Relaxed structures: W2Fe3P

One point defect at a time was put into W2Fe3P: P vacancy; Fe-on-P antisite. The perfect cell has 36 atoms. Its lattice was held, and the atoms relaxed.

A neutral P vacancy in W2Fe3P (P63/mmc), 36-atom cell, spin-polarized, relaxed in r2SCAN:
{"group": "R-3", "cell": {"a": 8.205, "c": 23.083}, "sites": [["Fe", "18f", 0, 0.8323, 0.921], ["Fe", "18f", 0.0009, 0.1692, 0.7511], ["Fe", "18f", 0.0011, 0.8314, 0.5829], ["P", "3b", 0, 0, 0.5], ["P", "6c", 0, 0, 0.1639], ["P", "6c", 0, 0, 0.3329], ["W", "18f", 0.0005, 0.6698, 0.1451], ["W", "18f", 0.0007, 0.3357, 0.9792]]}

A neutral P vacancy in W2Fe3P (P63/mmc), 36-atom cell, spin-polarized, relaxed in PBEsol:
{"group": "R-3", "cell": {"a": 8.169, "c": 21.82}, "sites": [["Fe", "18f", 0, 0.8368, 0.0775], ["Fe", "18f", 0.0031, 0.8322, 0.7504], ["Fe", "18f", 0.0038, 0.1716, 0.5834], ["P", "3b", 0, 0, 0.5], ["P", "6c", 0, 0, 0.1659], ["P", "6c", 0, 0, 0.3334], ["W", "18f", 0.0002, 0.6663, 0.1862], ["W", "18f", 0.0006, 0.6652, 0.978]]}

A neutral Fe-on-P antisite in W2Fe3P (P63/mmc), 36-atom cell, spin-polarized, relaxed in r2SCAN:
{"group": "R-3", "cell": {"a": 8.205, "c": 23.083}, "sites": [["Fe", "3a", 0, 0, 0], ["Fe", "18f", 0.0004, 0.1695, 0.7494], ["Fe", "18f", 0.0005, 0.1694, 0.0854], ["Fe", "18f", 0.0007, 0.8314, 0.5834], ["P", "3b", 0, 0, 0.5], ["P", "6c", 0, 0, 0.168], ["P", "6c", 0, 0, 0.3336], ["W", "18f", 0.0004, 0.3322, 0.9795], ["W", "18f", 0.0015, 0.3373, 0.8547]]}

A neutral Fe-on-P antisite in W2Fe3P (P63/mmc), 36-atom cell, spin-polarized, relaxed in PBEsol:
{"group": "R-3", "cell": {"a": 8.169, "c": 21.82}, "sites": [["Fe", "3a", 0, 0, 0], ["Fe", "18f", 0.0001, 0.1702, 0.915], ["Fe", "18f", 0.0007, 0.1696, 0.2497], ["Fe", "18f", 0.0011, 0.8317, 0.4167], ["P", "3b", 0, 0, 0.5], ["P", "6c", 0, 0, 0.1672], ["P", "6c", 0, 0, 0.333], ["W", "18f", 0, 0.3279, 0.0198], ["W", "18f", 0.0005, 0.3346, 0.8111]]}
